Relaxed surfaces of KNaBaCu4O8 (P21/m)

Miller indices refer to the conventional cell with roughly a = 7.4 Å, b = 5.4 Å, c = 22.8 Å, beta = 90.0°. A slab's termination, or an adsorbate's site, needn't be the most stable one. Unless it was free, the lattice is the bulk crystal's, which may come from another functional.

A (001) slab (4 Ba, 16 Cu, 4 K, 4 Na and 32 O atoms), relaxed in r2SCAN+U:
60
Lattice="5.363 0 0 0 7.3477 0 0 0 37.8445" pbc="T T F"
K 4.022 2.759 8.046
K 4.022 6.432 8.09
O 2.698 0.935 9.279
O 5.347 0.935 9.279
O 2.698 4.582 9.279
O 5.347 4.582 9.279
Cu 1.341 0.891 10.488
Cu 4.022 0.967 10.531
Cu 4.022 4.55 10.532
Cu 1.341 4.626 10.488
O 0.014 0.918 11.74
O 2.668 0.918 11.74
O 0.014 4.599 11.741
O 2.668 4.599 11.741
Ba 1.341 2.757 13.371
Ba 4.022 6.434 13.368
O 0.009 0.916 15.002
O 2.672 0.916 15.002
O 0.009 4.601 14.995
O 2.672 4.601 14.995
Cu 1.341 0.882 16.25
Cu 4.022 0.957 16.215
Cu 1.341 4.635 16.243
Cu 4.022 4.559 16.209
O 2.706 0.921 17.467
O 5.339 0.921 17.467
O 2.706 4.595 17.46
O 5.338 4.595 17.46
Na 4.022 2.761 18.511
Na 4.022 6.429 18.489
Na 1.341 4.591 19.334
Na 1.341 0.923 19.356
O 0.025 2.757 20.385
O 2.657 2.757 20.385
O 0.024 6.431 20.378
O 2.657 6.431 20.378
Cu 4.022 2.717 21.602
Cu 1.341 2.793 21.636
Cu 1.341 6.396 21.629
Cu 4.022 6.471 21.595
O 2.691 2.752 22.849
O 5.354 2.752 22.849
O 2.691 6.437 22.843
O 5.354 6.437 22.843
Ba 1.341 0.919 24.476
Ba 4.022 4.595 24.473
O 2.695 2.753 26.104
O 5.349 2.753 26.104
O 2.695 6.435 26.105
O 5.349 6.435 26.105
Cu 1.341 2.803 27.313
Cu 1.341 6.385 27.314
Cu 4.022 2.727 27.356
Cu 4.022 6.461 27.357
O 0.016 2.771 28.565
O 2.665 2.771 28.565
O 0.016 6.417 28.566
O 2.665 6.417 28.566
K 1.341 0.921 29.754
K 1.341 4.594 29.798

A (120) slab (20 Ba, 80 Cu, 20 K, 20 Na and 160 O atoms), relaxed in r2SCAN+U with the first 120 atoms held:
300
Lattice="15.6433 0 0 -0.0047 22.9339 0 0 0 29.0528" pbc="T T F"
K 3.05 0.445 12.322
Ba 10.867 5.918 12.323
Na 3.05 11.056 12.321
O 6.964 12.921 12.345
O 14.769 12.921 12.3
Cu 3.008 14.146 12.336
Cu 10.901 14.18 12.31
O 6.956 15.386 12.312
O 14.784 15.386 12.33
O 6.955 18.65 12.315
O 14.781 18.65 12.328
Cu 3.011 19.885 12.334
Cu 10.904 19.862 12.308
O 6.952 21.111 12.335
O 14.766 21.111 12.315
O 5.222 1.831 12.944
Cu 1.36 3.064 12.938
O 13.055 4.291 12.944
O 13.055 7.541 12.941
Cu 1.355 8.761 12.939
O 5.223 10.005 12.929
O 13.051 1.831 12.965
Cu 9.111 3.04 12.964
O 5.239 4.291 12.957
O 5.24 7.541 12.959
Cu 9.107 8.796 12.965
O 13.061 10.005 12.975
Na 9.143 11.901 12.951
Ba 9.137 17.02 12.953
K 9.142 22.465 12.951
K 15.237 0.468 13.583
Ba 15.242 5.914 13.581
Na 15.236 11.033 13.582
O 3.513 12.929 13.605
O 11.318 12.929 13.559
Cu 15.273 14.138 13.569
Cu 7.381 14.172 13.594
O 3.496 15.393 13.575
O 11.324 15.393 13.593
O 3.498 18.643 13.577
O 11.324 18.643 13.59
Cu 7.376 19.87 13.596
Cu 15.268 19.893 13.57
O 3.514 21.103 13.59
O 11.328 21.103 13.569
O 1.785 1.823 14.199
O 9.614 1.823 14.219
Cu 5.726 3.048 14.199
Cu 13.476 3.072 14.225
O 1.782 4.284 14.219
O 9.599 4.284 14.206
O 1.781 7.548 14.222
O 9.596 7.548 14.204
Cu 5.728 8.788 14.198
Cu 13.479 8.754 14.224
O 1.772 10.013 14.188
O 9.611 10.013 14.234
Na 5.686 11.878 14.213
Ba 13.513 17.016 14.211
K 5.687 22.489 14.212
K 11.791 0.445 14.841
Ba 3.965 5.918 14.842
Na 11.791 11.056 14.84
O 7.867 12.921 14.819
Cu 3.998 14.18 14.829
O 0.053 15.386 14.831
O 7.882 15.386 14.849
O 0.052 18.65 14.834
O 7.879 18.65 14.847
Cu 4.001 19.862 14.827
O 7.864 21.111 14.834
O 0.062 12.921 14.864
Cu 11.749 14.146 14.855
Cu 11.752 19.886 14.853
O 0.049 21.111 14.854
O 13.964 10.005 15.448
O 6.149 1.831 15.484
O 13.963 1.831 15.463
Cu 2.209 3.041 15.483
Cu 10.101 3.064 15.457
O 6.153 4.291 15.463
O 13.98 4.291 15.476
O 6.153 7.541 15.46
O 13.981 7.541 15.478
Cu 2.204 8.796 15.484
Cu 10.096 8.762 15.458
O 6.159 10.005 15.494
Na 2.241 11.901 15.47
Ba 2.235 17.02 15.472
K 2.24 22.466 15.47
K 8.335 0.468 16.102
Ba 8.34 5.914 16.1
Na 8.334 11.033 16.101
O 4.416 12.929 16.078
O 12.254 12.929 16.124
Cu 8.371 14.138 16.088
Cu 0.479 14.173 16.113
O 4.422 15.393 16.112
O 12.237 15.393 16.094
O 4.422 18.643 16.109
O 12.239 18.643 16.096
Cu 0.474 19.87 16.115
Cu 8.366 19.894 16.089
O 4.426 21.103 16.088
O 12.255 21.103 16.109
O 2.711 1.823 16.738
O 10.526 1.823 16.718
Cu 14.467 3.048 16.718
Cu 6.573 3.072 16.744
O 2.696 4.284 16.725
O 10.523 4.284 16.738
O 2.693 7.548 16.723
O 10.521 7.548 16.741
Cu 6.576 8.754 16.743
Cu 14.469 8.788 16.717
O 10.513 10.013 16.707
Na 14.427 11.878 16.732
Ba 6.61 17.016 16.73
K 14.428 22.489 16.731
O 2.708 10.013 16.753
O 13.472 8.903 7.424
K 15.042 22.778 7.55
O 13.052 10.231 7.705
Na 14.976 11.525 8.047
O 13.578 4.194 8.138
Cu 15.197 8.517 8.136
O 13.547 1.797 8.174
K 4.126 18.09 8.349
Cu 14.921 2.984 8.37
O 1.213 21.019 8.627
O 1.184 12.961 8.737
O 1.343 18.653 8.738
O 1.3 15.37 8.751
Cu 15.52 14.241 8.939
Cu 15.544 19.789 8.898
O 0.482 1.77 9
O 0.55 4.201 8.992
O 0.622 10.014 9.047
O 0.677 7.407 9.091
Cu 12.631 9.14 9.106
Cu 12.635 3.018 9.181
Na 2.751 10.976 9.249
O 7.208 4.116 9.386
O 7.188 7.613 9.388
O 7.219 9.954 9.402
O 7.211 1.744 9.473
K 9.549 0.41 9.557
Cu 5.828 2.955 9.594
Cu 5.817 8.788 9.561
O 14.296 13.025 9.625
O 14.327 21.01 9.582
O 14.323 15.454 9.695
O 14.352 18.591 9.687
O 7.857 20.844 9.709
Cu 2.138 14.132 9.792
Cu 2.134 19.922 9.79
Ba 14.283 5.835 9.944
O 8.193 12.971 9.921
Ba 12.235 17.085 9.937
O 6.032 18.675 9.877
Ba 2.606 5.831 10.03
Na 9.696 11.148 9.963
O 8.167 15.366 9.954
O 12.453 7.712 10.241
Cu 9.515 14.189 10.221
Cu 0.797 2.989 10.319
O 4.656 4.243 10.285
O 4.607 7.561 10.299
Cu 0.797 8.742 10.327
O 4.582 10.004 10.327
Cu 9.254 19.911 10.307
K 5.902 22.621 10.319
O 4.546 1.837 10.365
O 11.964 1.856 10.409
O 12.128 4.28 10.442
Cu 8.1 2.979 10.49
Cu 8.095 8.768 10.463
O 12.031 10.1 10.497
K 0.572 22.606 10.513
Na 0.383 11.831 10.679
Ba 0.717 17.018 10.799
Cu 6.865 19.835 10.94
O 2.623 12.883 11.035
O 10.627 12.945 11.013
Cu 7.351 14.155 11.028
Cu 14.377 14.191 11.03
O 2.856 15.344 10.961
O 10.645 15.433 11.008
O 10.41 18.643 11.002
O 2.817 18.688 10.957
Cu 14.421 19.864 11.019
O 2.712 21.128 11.022
Na 6.497 11.209 11.1
O 10.435 21.124 11.054
Ba 6.683 5.866 11.302
K 12.671 22.512 11.313
O 8.786 4.247 11.643
O 0.946 4.296 11.63
O 0.94 1.825 11.712
O 8.784 1.794 11.681
Cu 12.495 3.03 11.707
Cu 4.761 3.056 11.69
O 0.926 7.497 11.681
O 8.812 7.564 11.652
Cu 4.754 8.76 11.679
Cu 12.624 8.83 11.673
O 1.027 9.993 11.67
O 8.684 10.019 11.675
Na 12.608 11.919 11.716
Ba 4.962 17.089 11.862
Ba 12.515 5.845 17.191
Na 4.869 11.015 17.337
Cu 4.982 19.904 17.346
O 0.894 21.109 17.341
O 0.807 12.941 17.383
O 8.793 12.915 17.378
Cu 4.854 14.104 17.38
Cu 12.723 14.174 17.374
O 0.907 15.437 17.372
O 8.665 15.37 17.401
O 0.888 18.638 17.422
O 8.691 18.687 17.41
Cu 12.717 19.878 17.363
O 8.693 21.14 17.372
K 4.807 0.422 17.74
Ba 10.794 17.068 17.751
O 7.042 1.809 17.999
O 14.765 1.806 18.031
Cu 3.056 3.07 18.034
O 6.832 7.501 18.045
Cu 3.1 8.742 18.023
Cu 10.127 8.779 18.025
O 6.85 9.989 18.04
O 14.855 10.051 18.018
Na 10.98 11.725 17.953
Cu 10.612 3.099 18.113
O 14.66 4.246 18.096
O 7.067 4.291 18.051
O 14.622 7.59 18.092
Ba 1.117 5.916 18.254
Na 1.451 11.103 18.374
K 1.262 0.327 18.54
O 5.446 12.834 18.556
Cu 9.382 14.166 18.589
O 5.349 18.654 18.611
Cu 9.378 19.955 18.563
O 5.513 21.078 18.644
K 11.575 0.313 18.734
Cu 8.224 3.023 18.746
O 12.895 12.93 18.726
Cu 1.037 14.192 18.725
Cu 1.037 19.945 18.734
O 12.931 21.097 18.688
Cu 7.962 8.745 18.832
O 5.024 15.222 18.812
O 12.87 15.373 18.754
O 12.821 18.69 18.768
Ba 14.871 17.103 19.023
Ba 5.242 5.849 19.116
O 9.31 7.568 19.099
O 9.285 9.963 19.132
Na 7.781 11.786 19.09
Ba 3.194 17.099 19.109
O 11.445 4.259 19.175
O 9.62 2.09 19.344
Cu 15.343 3.011 19.263
Cu 15.339 8.802 19.261
O 3.125 4.343 19.366
O 3.154 7.48 19.358
O 3.181 9.909 19.428
O 3.151 1.924 19.471
Cu 11.66 14.146 19.492
Cu 11.649 19.979 19.459
K 7.928 22.524 19.496
O 10.266 21.19 19.58
O 10.258 12.98 19.651
O 10.289 15.321 19.665
O 10.269 18.818 19.667
Na 14.726 11.958 19.804
Cu 4.846 13.794 19.947
Cu 4.843 19.916 19.872
O 1.212 12.92 20.006
O 1.157 15.527 19.962
Cu 1.957 8.693 20.114
O 1.284 18.733 20.06
O 1.352 21.164 20.053
Cu 1.933 3.145 20.155
O 0.491 4.281 20.315
O 0.534 7.564 20.302
O 0.65 9.973 20.316
O 0.621 1.915 20.426
K 13.351 4.844 20.704
Cu 2.556 19.95 20.683
Cu 2.28 14.417 20.917
O 3.899 18.74 20.915
O 3.931 21.137 20.879
Na 2.501 11.408 21.006
O 4.425 12.703 21.348
K 2.435 0.156 21.503
O 4.005 14.031 21.629

A (014) slab (12 Ba, 48 Cu, 12 K, 12 Na and 96 O atoms), relaxed in r2SCAN+U:
180
Lattice="7.3477 0 0 -0.005 31.4031 0 0 0 26.1843" pbc="T T F"
O 2.792 5.788 7.849
O 6.383 5.773 7.859
Cu 2.874 4.1 8.148
K 2.76 8.715 8.07
K 6.424 8.669 8.096
O 0.799 14.159 8.13
O 4.706 14.162 8.128
Na 2.762 23.49 8.117
Na 6.409 23.544 8.124
O 2.843 29.391 8.144
O 6.335 29.4 8.149
Cu 6.304 4.087 8.164
O 0.885 22.117 8.192
O 4.614 22.083 8.178
O 2.953 2.295 8.274
O 6.228 2.282 8.295
O 0.872 10.634 8.269
O 4.637 10.639 8.287
Cu 0.763 12.451 8.306
Cu 4.745 12.456 8.313
Ba 6.427 16.17 8.32
Ba 4.589 31.38 8.303
O 0.708 18.603 8.388
O 4.788 18.57 8.388
Cu 0.788 20.416 8.437
Cu 4.709 20.382 8.425
O 2.823 25.886 8.402
O 6.351 25.898 8.417
Cu 2.905 27.69 8.359
Cu 6.269 27.7 8.371
K 0.916 6.083 9.662
K 4.586 6.153 9.736
O 2.774 4.097 9.935
O 6.401 4.095 9.951
Ba 2.753 14.549 10.022
Cu 2.796 2.277 10.09
Cu 6.383 2.274 10.111
Cu 0.952 10.505 10.097
Cu 4.558 10.52 10.116
O 0.958 12.329 10.085
O 4.547 12.342 10.094
O 2.74 27.656 10.139
Ba 0.915 29.831 10.051
O 0.913 8.691 10.174
O 4.604 8.709 10.201
Cu 0.882 18.425 10.182
Cu 4.621 18.407 10.184
O 0.891 20.239 10.225
O 4.607 20.219 10.215
Cu 2.735 25.838 10.216
Cu 6.44 25.847 10.232
O 6.44 27.665 10.151
O 2.811 0.456 10.268
O 6.369 0.454 10.293
O 0.866 16.61 10.262
O 4.645 16.594 10.274
O 2.769 24.028 10.379
O 6.401 24.038 10.394
Na 4.589 22.492 10.532
Na 0.91 22.52 10.569
O 2.76 2.27 11.917
O 6.419 2.276 11.936
O 0.915 10.449 11.908
O 4.6 10.464 11.928
Na 2.758 19.978 11.871
Na 6.418 19.99 11.891
Cu 0.876 8.632 12.023
Cu 4.641 8.648 12.05
O 0.923 18.379 12.004
O 4.584 18.375 12.008
Cu 2.802 0.457 12.093
Cu 6.38 0.463 12.119
Ba 6.429 12.582 12.127
Cu 0.866 16.555 12.09
Cu 4.642 16.551 12.101
O 2.754 25.862 12.051
O 6.417 25.867 12.066
O 0.916 6.826 12.239
O 0.902 14.735 12.162
O 4.605 14.733 12.178
Cu 2.798 24.053 12.192
Cu 6.375 24.057 12.207
Ba 4.589 27.974 12.232
O 4.599 6.841 12.269
O 2.756 22.245 12.264
O 6.42 22.251 12.276
O 2.744 30.056 12.306
O 6.429 30.065 12.333
K 2.762 4.907 12.368
K 6.427 4.921 12.395
K 0.921 2.406 13.79
K 4.586 2.42 13.816
O 2.748 0.486 13.916
O 6.431 0.501 13.946
O 0.914 8.665 13.851
O 4.599 8.674 13.879
O 0.922 16.48 13.909
O 4.587 16.485 13.92
Ba 2.753 10.756 13.952
Cu 0.967 14.673 13.977
Cu 4.545 14.678 13.993
O 2.737 23.998 14.006
O 6.441 23.995 14.022
Cu 0.968 6.864 14.066
Cu 4.546 6.87 14.092
O 0.925 12.863 14.118
O 4.589 12.868 14.133
Cu 2.7 22.179 14.083
Cu 6.477 22.175 14.095
Ba 0.913 26.148 14.057
Cu 2.702 30.083 14.134
O 0.928 5.051 14.248
O 2.759 20.356 14.176
O 6.419 20.351 14.181
Cu 6.466 30.098 14.161
O 4.587 5.057 14.267
Na 0.924 18.74 14.294
Na 4.584 18.752 14.313
O 2.743 28.266 14.256
O 6.428 28.281 14.276
Na 6.433 16.21 15.615
Na 2.753 16.238 15.653
O 0.941 14.692 15.79
O 4.573 14.702 15.805
O 0.979 6.874 15.891
O 4.537 6.871 15.916
O 2.698 22.136 15.91
O 6.476 22.121 15.922
O 0.903 11.065 16.033
O 4.603 11.075 16.045
Cu 0.903 12.884 15.953
Cu 4.608 12.893 15.968
O 2.735 18.511 15.969
O 6.452 18.492 15.959
Cu 2.722 20.324 16
Cu 6.461 20.305 16.003
O 2.738 30.021 15.983
O 6.429 30.04 16.01
Cu 0.965 5.053 16.074
Cu 4.552 5.05 16.094
Ba 6.428 8.9 16.133
O 2.795 26.388 16.091
O 6.384 26.402 16.1
Cu 2.784 28.211 16.069
Cu 6.391 28.225 16.088
O 0.947 3.233 16.233
O 4.574 3.23 16.249
Ba 4.59 24.182 16.163
K 2.762 1.174 16.448
K 6.431 1.244 16.523
Cu 6.554 18.314 17.748
Cu 1.073 11.03 17.814
Cu 4.437 11.04 17.826
O 0.992 12.832 17.767
O 4.52 12.845 17.783
Cu 2.634 18.348 17.759
O 6.635 20.127 17.797
O 2.555 20.161 17.797
O 1.119 5.045 17.89
O 4.395 5.033 17.91
Ba 2.753 7.35 17.882
Ba 0.916 22.56 17.864
Cu 2.597 26.275 17.871
Cu 6.58 26.279 17.879
O 2.706 28.092 17.897
O 6.47 28.096 17.915
Cu 1.044 3.24 18.02
Cu 4.474 3.227 18.036
O 1.007 9.33 18.036
O 4.5 9.339 18.041
O 2.729 16.648 18.006
O 6.457 16.613 17.992
Na 0.934 15.186 18.061
Na 4.58 15.24 18.067
O 2.636 24.569 18.057
O 6.543 24.572 18.054
K 4.582 30.015 18.115
K 0.919 30.061 18.088
O 4.555 1.539 18.336
O 0.965 1.554 18.325
